Relaxed structures: F-43m LiZnP(110) on Pm-3m BaSnO3(100)

3 cells of LiZnP(110) on 4 of BaSnO3(100), with [001] along [011]; the film is strained by +2.5% and −3.4% in the plane and +0.1% along its normal. The learned potential PET-MAD placed the film on the substrate, for up to three pairs of terminations. DFT then relaxed up to 6 Å on each side of the interface, with the rest of the substrate held and the rest of the film rigid, and the same atoms of each slab alone.

The interface (20 Ba, 33 Li, 60 O, 33 P, 20 Sn and 33 Zn atoms), relaxed in r2SCAN+rVV10:
199
Lattice="4.1233 4.1233 0 -8.2465 8.2465 0 0 0 56" pbc="T T F"
O 2.059 2.06 7.356
O -2.065 6.183 7.356
O 2.059 6.183 7.356
O -2.065 10.307 7.356
Ba -4.122 4.122 7.48
Ba 0.001 4.122 7.48
Ba -8.245 8.245 7.48
Ba -4.122 8.245 7.48
O 0 2.06 9.417
Sn 2.06 2.059 9.395
O -2.061 4.122 9.417
O 2.062 4.122 9.417
O -4.123 6.183 9.417
Sn -2.063 6.183 9.395
O 0 6.183 9.417
Sn 2.061 6.183 9.395
O -6.184 8.245 9.417
O -2.061 8.245 9.417
O -4.123 10.306 9.417
Sn -2.063 10.306 9.395
O -2.063 2.062 11.466
O 2.061 2.062 11.466
Ba -0.003 4.12 11.495
Ba 4.121 4.12 11.495
O -6.186 6.185 11.466
O -2.063 6.185 11.466
Ba -4.126 8.244 11.495
Ba -0.002 8.244 11.495
Sn -2.062 2.062 13.529
O 0 2.062 13.529
Sn 2.062 2.062 13.529
O -2.062 4.123 13.529
O 2.062 4.123 13.529
Sn -6.185 6.185 13.529
O -4.123 6.185 13.529
Sn -2.062 6.185 13.529
O 0 6.185 13.529
O -6.185 8.246 13.529
O -2.062 8.246 13.529
O -4.123 10.308 13.529
Ba 0 0 15.591
O -2.062 2.062 15.591
O 2.062 2.062 15.591
Ba -4.123 4.123 15.591
Ba 0 4.123 15.591
O -6.185 6.185 15.591
O -2.062 6.185 15.591
Ba -4.123 8.246 15.591
Sn -2.062 2.062 17.652
O 0 2.062 17.652
Sn 2.062 2.062 17.652
O -2.062 4.123 17.652
O 2.062 4.123 17.652
Sn -6.185 6.185 17.652
O -4.123 6.185 17.652
Sn -2.062 6.185 17.652
O 0 6.185 17.652
O -6.185 8.246 17.652
O -2.062 8.246 17.652
O -4.123 10.308 17.652
Ba 0 0 19.714
O -2.062 2.062 19.714
O 2.062 2.062 19.714
Ba -4.123 4.123 19.714
Ba 0 4.123 19.714
O -6.185 6.185 19.714
O -2.062 6.185 19.714
Ba -4.123 8.246 19.714
O 2.064 4.136 21.749
O 0.013 6.185 21.748
O -2.059 8.234 21.683
O -4.136 10.309 21.683
Sn -2.071 10.3 21.729
Sn 2.058 2.094 21.79
O -4.111 6.178 21.814
Sn -2.03 6.181 21.789
Sn 2.051 6.174 21.838
O -6.192 8.259 21.814
O -0.005 2.081 21.878
O -2.045 4.118 21.877
Ba -4.115 8.252 23.621
O -2.218 10.159 23.731
Ba -0.017 0.029 23.78
Ba -4.096 4.105 23.779
O 2.175 2.245 23.895
O -1.881 6.301 23.893
Ba -0.012 4.111 23.959
O 1.92 6.044 24.004
O -4.16 6.317 25.522
O -6.023 8.216 25.524
O 0.042 1.837 25.726
O -2.277 4.167 25.718
Sn -6.172 6.205 25.715
Sn -2.129 6.194 25.977
Sn -6.176 10.243 25.98
O -2.018 8.336 26.078
O -4.037 10.395 26.085
Sn -1.968 2.16 26.229
O -0.059 6.32 26.547
Li -4.176 8.183 26.503
O 2.176 4.074 26.55
Li -0.063 8.26 26.974
Li -4.129 12.316 26.981
P -3.205 6.306 28.425
P -6.081 9.184 28.427
P -0.774 3.366 28.451
Zn 1.573 3.289 28.552
Zn -0.853 5.714 28.555
Zn -3.886 8.502 28.911
Zn -4.342 5.184 30.273
Zn -7.205 8.045 30.273
Zn -1.638 2.504 30.414
P 2.786 4.27 30.38
P 0.128 6.927 30.381
Li -2.207 7.294 30.436
P -2.607 9.781 30.362
Li -5.094 10.182 30.436
Li 0.358 4.498 30.491
Li -0.284 1.107 32.38
Zn 1.807 3.203 32.389
P -0.615 3.527 32.446
Li -3.035 3.858 32.38
Zn -0.94 5.949 32.389
P -3.356 6.281 32.371
Li -5.773 6.616 32.373
Zn -3.678 8.71 32.36
P -6.107 9.033 32.37
Zn -1.627 2.516 34.401
P 2.833 4.224 34.401
Li 0.408 4.551 34.401
Zn -4.376 5.264 34.401
P 0.084 6.973 34.401
Li -2.341 7.3 34.401
Zn -7.125 8.013 34.401
P -2.665 9.722 34.401
Li -5.09 10.049 34.401
Li -0.279 1.115 36.415
Zn 1.809 3.203 36.414
P -0.603 3.537 36.414
Li -3.028 3.864 36.415
Zn -0.94 5.952 36.414
P -3.352 6.286 36.414
Li -5.777 6.613 36.415
Zn -3.688 8.7 36.414
P -6.101 9.035 36.414
Zn -1.627 2.516 38.428
P 2.833 4.224 38.428
Li 0.408 4.551 38.428
Zn -4.376 5.264 38.428
P 0.084 6.973 38.428
Li -2.341 7.3 38.428
Zn -7.125 8.013 38.428
P -2.665 9.722 38.428
Li -5.09 10.049 38.428
Li -0.279 1.115 40.442
Zn 1.809 3.203 40.442
P -0.603 3.537 40.442
Li -3.028 3.864 40.442
Zn -0.94 5.952 40.442
P -3.352 6.286 40.442
Li -5.777 6.613 40.442
Zn -3.688 8.7 40.442
P -6.101 9.035 40.442
Zn -1.627 2.516 42.456
P 2.833 4.224 42.456
Li 0.408 4.551 42.456
Zn -4.376 5.264 42.456
P 0.084 6.973 42.456
Li -2.341 7.3 42.456
Zn -7.125 8.013 42.456
P -2.665 9.722 42.456
Li -5.09 10.049 42.456
Zn 1.798 3.191 44.447
P -0.61 3.531 44.441
Zn -0.951 5.94 44.447
P -3.358 6.28 44.441
Zn -3.7 8.689 44.447
P -6.107 9.029 44.441
Li -0.287 1.106 44.466
Li -3.036 3.855 44.466
Li -5.785 6.604 44.466
Li 0.447 4.59 46.382
Li -2.301 7.339 46.382
Li -5.05 10.088 46.382
Zn -1.594 2.548 46.505
P 2.858 4.25 46.507
Zn -4.343 5.297 46.505
P 0.109 6.999 46.507
Zn -7.092 8.046 46.505
P -2.64 9.748 46.507
Zn 1.572 2.969 48.054
Zn -1.177 5.717 48.054
Zn -3.926 8.466 48.054
P -0.608 3.537 48.489
P -3.357 6.285 48.489
P -6.105 9.034 48.489
Li -0.291 1.105 48.672
Li -3.04 3.854 48.672
Li -5.789 6.603 48.672

The strained slab of F-43m LiZnP(110) alone (33 Li, 33 P and 33 Zn atoms), relaxed in r2SCAN+rVV10:
99
Lattice="4.1233 4.1233 0 -8.2465 8.2465 0 0 0 33.6" pbc="T T F"
Li -0.288 1.108 6.515
Li -3.038 3.857 6.516
Li -5.786 6.606 6.515
P -0.594 3.551 6.711
P -3.344 6.3 6.711
P -6.092 9.049 6.711
Zn 1.587 2.983 7.159
Zn -1.162 5.732 7.159
Zn -3.911 8.481 7.159
Zn -1.585 2.561 8.696
P 2.868 4.264 8.716
Zn -4.334 5.31 8.696
P 0.118 7.013 8.716
Zn -7.082 8.058 8.696
P -2.63 9.762 8.716
Li 0.452 4.597 8.822
Li -2.297 7.346 8.822
Li -5.046 10.095 8.822
Li -0.275 1.122 10.751
Zn 1.813 3.209 10.777
P -0.595 3.551 10.775
Li -3.024 3.87 10.751
Zn -0.936 5.958 10.777
P -3.344 6.299 10.775
Li -5.773 6.619 10.751
Zn -3.685 8.707 10.777
P -6.093 9.048 10.775
Zn -1.615 2.53 12.772
P 2.844 4.239 12.772
Li 0.42 4.566 12.772
Zn -4.364 5.279 12.772
P 0.095 6.988 12.772
Li -2.329 7.315 12.772
Zn -7.113 8.028 12.772
P -2.654 9.737 12.772
Li -5.078 10.064 12.772
Li -0.268 1.13 14.786
Zn 1.821 3.217 14.786
P -0.592 3.552 14.786
Li -3.017 3.879 14.786
Zn -0.928 5.966 14.786
P -3.341 6.301 14.786
Li -5.765 6.628 14.786
Zn -3.677 8.715 14.786
P -6.09 9.05 14.786
Zn -1.615 2.53 16.799
P 2.844 4.239 16.799
Li 0.42 4.566 16.8
Zn -4.364 5.279 16.799
P 0.095 6.988 16.799
Li -2.329 7.315 16.8
Zn -7.113 8.028 16.799
P -2.654 9.737 16.799
Li -5.078 10.064 16.8
Li -0.268 1.13 18.814
Zn 1.821 3.217 18.813
P -0.592 3.552 18.813
Li -3.017 3.879 18.814
Zn -0.928 5.966 18.813
P -3.341 6.301 18.813
Li -5.765 6.628 18.814
Zn -3.677 8.715 18.813
P -6.09 9.05 18.813
Zn -1.615 2.53 20.827
P 2.844 4.239 20.827
Li 0.42 4.566 20.827
Zn -4.364 5.279 20.827
P 0.095 6.988 20.827
Li -2.329 7.315 20.827
Zn -7.113 8.028 20.827
P -2.654 9.737 20.827
Li -5.078 10.064 20.827
Li -0.276 1.121 22.837
Zn 1.81 3.206 22.818
P -0.598 3.546 22.813
Li -3.025 3.869 22.837
Zn -0.939 5.955 22.818
P -3.347 6.295 22.813
Li -5.774 6.618 22.837
Zn -3.688 8.704 22.818
P -6.096 9.044 22.813
Li 0.459 4.605 24.753
Li -2.29 7.354 24.753
Li -5.039 10.103 24.753
Zn -1.583 2.563 24.876
P 2.87 4.265 24.878
Zn -4.332 5.311 24.876
P 0.121 7.014 24.878
Zn -7.081 8.06 24.876
P -2.628 9.763 24.878
Zn 1.583 2.983 26.426
Zn -1.165 5.732 26.426
Zn -3.914 8.481 26.426
P -0.596 3.551 26.86
P -3.345 6.3 26.86
P -6.094 9.049 26.86
Li -0.28 1.119 27.044
Li -3.028 3.868 27.044
Li -5.777 6.617 27.044

The interface (20 Ba, 33 Li, 60 O, 33 P, 20 Sn and 33 Zn atoms), relaxed in r2SCAN+rVV10:
199
Lattice="4.1233 4.1233 0 -8.2465 8.2465 0 0 0 56" pbc="T T F"
O -0.001 2.059 7.171
Sn 2.06 2.06 7.189
O -2.059 4.122 7.171
O 2.064 4.122 7.171
O -4.124 6.182 7.171
Sn -2.063 6.184 7.189
O -0.001 6.182 7.171
Sn 2.06 6.184 7.189
O -6.182 8.245 7.171
O -2.059 8.245 7.171
O -4.124 10.306 7.171
Sn -2.063 10.307 7.189
O 2.062 2.061 9.216
Ba -0.002 4.12 9.162
O -2.062 6.184 9.216
O 2.062 6.184 9.216
Ba -4.125 8.243 9.162
Ba -0.002 8.243 9.162
O -2.062 10.307 9.216
Ba -4.125 12.366 9.162
O 0.001 2.061 11.272
O -2.059 4.122 11.272
O 2.064 4.122 11.272
O -4.122 6.184 11.272
Sn -2.061 6.183 11.277
O 0.001 6.184 11.272
Sn 2.062 6.183 11.277
O -6.183 8.245 11.272
O -2.059 8.245 11.272
Sn -6.184 10.306 11.277
O -4.123 10.308 11.272
Sn -2.061 10.306 11.277
Ba 0 0 13.332
O -2.062 2.062 13.332
O 2.062 2.062 13.332
Ba -4.123 4.123 13.332
Ba 0 4.123 13.332
O -6.185 6.185 13.332
O -2.062 6.185 13.332
Ba -4.123 8.246 13.332
Sn -2.062 2.062 15.394
O 0 2.062 15.394
Sn 2.062 2.062 15.394
O -2.062 4.123 15.394
O 2.062 4.123 15.394
Sn -6.185 6.185 15.394
O -4.123 6.185 15.394
Sn -2.062 6.185 15.394
O 0 6.185 15.394
O -6.185 8.246 15.394
O -2.062 8.246 15.394
O -4.123 10.308 15.394
Ba 0 0 17.455
O -2.062 2.062 17.455
O 2.062 2.062 17.455
Ba -4.123 4.123 17.455
Ba 0 4.123 17.455
O -6.185 6.185 17.455
O -2.062 6.185 17.455
Ba -4.123 8.246 17.455
Sn -2.062 2.062 19.517
O 0 2.062 19.517
Sn 2.062 2.062 19.517
O -2.062 4.123 19.517
O 2.062 4.123 19.517
Sn -6.185 6.185 19.517
O -4.123 6.185 19.517
Sn -2.062 6.185 19.517
O 0 6.185 19.517
O -6.185 8.246 19.517
O -2.062 8.246 19.517
O -4.123 10.308 19.517
Ba -4.121 4.126 21.535
Ba 0.005 4.113 21.549
Ba -4.135 8.252 21.546
Ba -0.001 0.001 21.556
O -1.984 2.04 21.585
O 2.033 2.039 21.616
O -2.095 6.151 21.551
O -6.205 6.264 21.581
O 0.014 6.175 23.487
O -2.075 8.261 23.48
O -2.058 4.108 23.615
O -4.143 6.188 23.612
Sn -2.054 6.195 23.579
Sn 2.069 2.07 23.7
O 2.075 4.119 23.676
Sn 2.046 6.178 23.657
O -4.131 10.321 23.661
Sn -2.074 10.293 23.652
O 0.006 2.053 23.792
O -6.201 8.252 23.784
Ba -0.009 8.241 25.512
Ba 4.117 4.128 25.621
Ba -0.105 4.206 25.596
O -1.977 6.277 25.558
Ba -4.05 8.145 25.578
O 1.875 6.189 25.727
O -2.072 10.121 25.72
O -6.048 10.424 25.812
Li -5.933 5.976 27.549
Li -2.257 2.371 27.563
Zn -6.255 10.181 27.756
P -0.089 2.577 28.523
P -2.906 5.241 28.483
P -5.576 8.106 28.526
Li -7.867 8.542 28.939
Zn -0.735 4.75 29.018
Zn -3.409 7.417 28.994
Zn -3.867 4.291 30.436
Li 1.07 3.496 30.477
P 0.634 6.012 30.479
P -2.146 8.796 30.464
Li -4.652 9.232 30.485
Zn -1.102 1.586 30.599
Li -1.781 6.383 30.634
Zn -6.573 7.064 30.597
P -4.822 11.586 30.623
Li -2.513 2.925 32.531
Zn -0.394 5.004 32.544
Li -5.238 5.646 32.527
Zn -3.157 7.769 32.541
P -0.055 2.627 32.572
P -2.82 5.343 32.56
P -5.534 8.106 32.571
Li -7.943 8.466 32.587
Zn -5.876 10.533 32.572
Zn -1.074 1.591 34.568
Li 0.961 3.627 34.568
Zn -3.823 4.34 34.568
P 0.637 6.048 34.568
Li -1.788 6.376 34.568
Zn -6.572 7.088 34.568
P -2.112 8.797 34.568
Li -4.537 9.124 34.568
P -4.861 11.546 34.568
P -0.05 2.612 36.582
Li -2.475 2.939 36.582
Zn -0.387 5.027 36.582
P -2.799 5.361 36.582
Li -5.224 5.688 36.582
Zn -3.136 7.776 36.582
P -5.548 8.11 36.582
Li -7.973 8.437 36.582
Zn -5.885 10.524 36.582
Zn -1.074 1.591 38.595
Li 0.961 3.627 38.596
Zn -3.823 4.34 38.595
P 0.637 6.048 38.596
Li -1.788 6.376 38.596
Zn -6.572 7.088 38.595
P -2.112 8.797 38.596
Li -4.537 9.124 38.596
P -4.861 11.546 38.596
P -0.05 2.612 40.609
Li -2.475 2.939 40.61
Zn -0.387 5.027 40.609
P -2.799 5.361 40.609
Li -5.224 5.688 40.61
Zn -3.136 7.776 40.609
P -5.548 8.11 40.609
Li -7.973 8.437 40.61
Zn -5.885 10.524 40.609
Zn -1.074 1.591 42.623
Li 0.961 3.627 42.623
Zn -3.823 4.34 42.623
P 0.637 6.048 42.623
Li -1.788 6.376 42.623
Zn -6.572 7.088 42.623
P -2.112 8.797 42.623
Li -4.537 9.124 42.623
P -4.861 11.546 42.623
P -0.057 2.607 44.609
Li -2.483 2.93 44.633
Zn -0.398 5.015 44.614
P -2.805 5.355 44.609
Li -5.232 5.679 44.633
Zn -3.147 7.764 44.614
P -5.554 8.104 44.609
Li -7.981 8.428 44.633
Zn -5.896 10.513 44.614
Li 1 3.666 46.549
Li -1.749 6.415 46.549
Li -4.497 9.163 46.549
Zn -1.042 1.623 46.672
Zn -3.79 4.372 46.672
P 0.662 6.074 46.675
Zn -6.539 7.121 46.672
P -2.087 8.823 46.675
P -4.836 11.572 46.675
Zn -0.624 4.793 48.222
Zn -3.373 7.541 48.222
Zn -6.122 10.29 48.222
P -0.055 2.612 48.657
P -2.804 5.361 48.657
P -5.553 8.109 48.657
Li -2.487 2.929 48.84
Li -5.236 5.678 48.84
Li -7.985 8.427 48.84
